Relaxed crystal structures

Zr5Ni2 (P63/mmc), relaxed in r2SCAN:
{"group": "P6_3/mmc", "cell": {"a": 8.583, "c": 8.513}, "sites": [["Zr", "2a", 0, 0, 0], ["Zr", "6h", 0.456, 0.912, 0.25], ["Zr", "12k", 0.1999, 0.3998, 0.937], ["Ni", "2d", "1/3", "2/3", 0.75], ["Ni", "6h", 0.1175, 0.235, 0.25]]}
